Relaxed surfaces of GeSnFe6 (P-6m2)

Miller indices refer to the conventional cell with roughly a = 5.3 Å, c = 4.3 Å. A slab's termination, or an adsorbate's site, needn't be the most stable one. Unless it was free, the lattice is the bulk crystal's, which may come from another functional.

A (10-10) slab (12 Fe, 2 Ge and 2 Sn atoms, net moment 28.4 μB), relaxed in RPBE with the first 8 atoms held:
16
Lattice="4.3185 0 0 0 5.3613 0 0 0 22.0184" pbc="T T F"
Sn 2.159 0 5.624
Fe 2.159 2.681 6.157
Fe 0 1.407 6.759
Fe 0 3.954 6.759
Fe 2.159 1.391 8.182
Fe 2.159 3.97 8.182
Fe 0 2.681 8.86
Ge 0 0 8.985
Fe 2.159 0 10.639
Sn 2.159 2.681 10.553
Fe 0 1.252 11.331
Fe 0 4.11 11.331
Fe 2.159 1.272 12.878
Fe 2.159 4.089 12.878
Fe 0 0 13.376
Ge 0 2.681 13.552

A (10-10) slab (12 Fe, 2 Ge and 2 Sn atoms, net moment 28.4 μB), relaxed in RPBE with the first 8 atoms held:
16
Lattice="4.3185 0 0 0 5.3613 0 0 0 22.0184" pbc="T T F"
Ge 0 2.681 5.946
Fe 0 0 6.087
Fe 2.159 1.263 6.648
Fe 2.159 4.098 6.648
Fe 0 1.231 8.149
Fe 0 4.13 8.149
Fe 2.159 0 8.927
Sn 2.159 2.681 8.985
Ge 0 0 10.513
Fe 0 2.681 10.703
Fe 2.159 1.32 11.319
Fe 2.159 4.041 11.319
Fe 0 1.394 12.76
Fe 0 3.967 12.76
Fe 2.159 2.681 13.305
Sn 2.159 0 13.896

A (10-10) slab with C added as an adsorbate (1 C, 24 Fe, 4 Ge and 4 Sn atoms, net moment 56.1 μB), relaxed in RPBE with the first 16 atoms held:
33
Lattice="4.3185 5.3613 0 -4.3185 5.3613 0 0 0 22.0184" pbc="T T F"
Sn -2.159 5.361 5.624
Sn 2.159 5.361 5.624
Fe -2.159 2.681 6.157
Fe 2.159 2.681 6.157
Fe 0 1.407 6.759
Fe 0 3.954 6.759
Fe 0 6.768 6.759
Fe 0 9.316 6.759
Fe -2.159 3.97 8.182
Fe 2.159 3.97 8.182
Fe -2.159 6.752 8.182
Fe 2.159 6.752 8.182
Fe 0 2.681 8.86
Fe 0 8.042 8.86
Ge 0 0 8.985
Ge 0 5.361 8.985
Sn 2.159 2.727 10.541
Fe -2.159 5.361 10.528
Sn 2.159 7.996 10.541
Fe 2.159 5.361 11.181
Fe 0.056 1.27 11.325
Fe -0.056 4.091 11.325
Fe -0.056 6.632 11.325
Fe 0.056 9.452 11.325
Fe -2.159 4.18 12.855
Fe -2.159 6.543 12.855
Fe 2.159 3.634 13.061
Fe 2.159 7.089 13.061
Fe 0.207 5.361 13.372
Fe 4.112 5.361 13.372
C 2.159 5.361 13.519
Ge 0 2.681 13.581
Ge 0 8.042 13.581

A (10-10) slab with O added as an adsorbate (24 Fe, 4 Ge, 1 O and 4 Sn atoms, net moment 58.1 μB), relaxed in RPBE with the first 16 atoms held:
33
Lattice="4.3185 5.3613 0 -4.3185 5.3613 0 0 0 22.0184" pbc="T T F"
Sn -2.159 5.361 5.624
Sn 2.159 5.361 5.624
Fe -2.159 2.681 6.157
Fe 2.159 2.681 6.157
Fe 0 1.407 6.759
Fe 0 3.954 6.759
Fe 0 6.768 6.759
Fe 0 9.316 6.759
Fe -2.159 3.97 8.182
Fe 2.159 3.97 8.182
Fe -2.159 6.752 8.182
Fe 2.159 6.752 8.182
Fe 0 2.681 8.86
Fe 0 8.042 8.86
Ge 0 0 8.985
Ge 0 5.361 8.985
Sn 2.157 2.687 10.544
Sn 2.157 8.036 10.544
Fe 2.156 5.361 10.586
Fe -2.158 5.361 10.713
Fe -0.014 1.234 11.347
Fe 0.004 4.12 11.335
Fe 0.004 6.602 11.335
Fe -0.014 9.488 11.347
Fe -2.186 3.874 12.917
Fe 2.14 4.137 12.878
Fe 2.14 6.586 12.878
Fe -2.186 6.849 12.917
Fe -0.104 5.361 13.428
Fe -4.272 5.361 13.462
Ge -0.027 2.686 13.554
Ge -0.027 8.036 13.554
O -2.234 5.361 14.092

A (10-10) slab with O added as an adsorbate (24 Fe, 4 Ge, 1 O and 4 Sn atoms, net moment 58 μB), relaxed in RPBE with the first 16 atoms held:
33
Lattice="4.3185 5.3613 0 -4.3185 5.3613 0 0 0 22.0184" pbc="T T F"
Ge 0 2.681 5.946
Ge 0 8.042 5.946
Fe 0 0 6.087
Fe 0 5.361 6.087
Fe -2.159 4.098 6.648
Fe 2.159 4.098 6.648
Fe -2.159 6.625 6.648
Fe 2.159 6.625 6.648
Fe 0 1.231 8.149
Fe 0 4.13 8.149
Fe 0 6.593 8.149
Fe 0 9.491 8.149
Fe -2.159 5.361 8.927
Fe 2.159 5.361 8.927
Sn -2.159 2.681 8.985
Sn 2.159 2.681 8.985
Ge 0 5.394 10.498
Ge 0 10.69 10.498
Fe 0 2.681 10.677
Fe 0 8.042 10.703
Fe -2.171 4.016 11.342
Fe 2.171 4.016 11.342
Fe -2.147 6.707 11.342
Fe 2.147 6.707 11.342
Fe 0 1.204 12.686
Fe 0 4.157 12.686
Fe 0 6.809 12.828
Fe 0 9.274 12.828
Fe -2.083 2.681 13.384
Fe 2.083 2.681 13.384
O 0 2.681 13.89
Sn -2.159 5.361 13.941
Sn 2.159 5.361 13.941

A (10-10) slab (24 Fe, 4 Ge and 4 Sn atoms, net moment 57 μB), relaxed in RPBE with the first 16 atoms held:
32
Lattice="4.3185 5.3613 0 -4.3185 5.3613 0 0 0 22.0184" pbc="T T F"
Sn -2.159 5.361 5.624
Sn 2.159 5.361 5.624
Fe -2.159 2.681 6.157
Fe 2.159 2.681 6.157
Fe 0 1.407 6.759
Fe 0 3.954 6.759
Fe 0 6.768 6.759
Fe 0 9.316 6.759
Fe -2.159 3.97 8.182
Fe 2.159 3.97 8.182
Fe -2.159 6.752 8.182
Fe 2.159 6.752 8.182
Fe 0 2.681 8.86
Fe 0 8.042 8.86
Ge 0 0 8.985
Ge 0 5.361 8.985
Sn 2.159 2.683 10.549
Sn 2.159 8.04 10.549
Fe -2.159 5.361 10.642
Fe 2.159 5.361 10.678
Fe 0.004 1.256 11.319
Fe -0.004 4.106 11.319
Fe -0.004 6.617 11.319
Fe 0.004 9.467 11.319
Fe -2.159 4.087 12.876
Fe 2.159 4.073 12.885
Fe -2.159 6.636 12.876
Fe 2.159 6.649 12.885
Fe 0.009 5.361 13.359
Fe 4.31 5.361 13.359
Ge 0 2.681 13.542
Ge 0 8.042 13.542
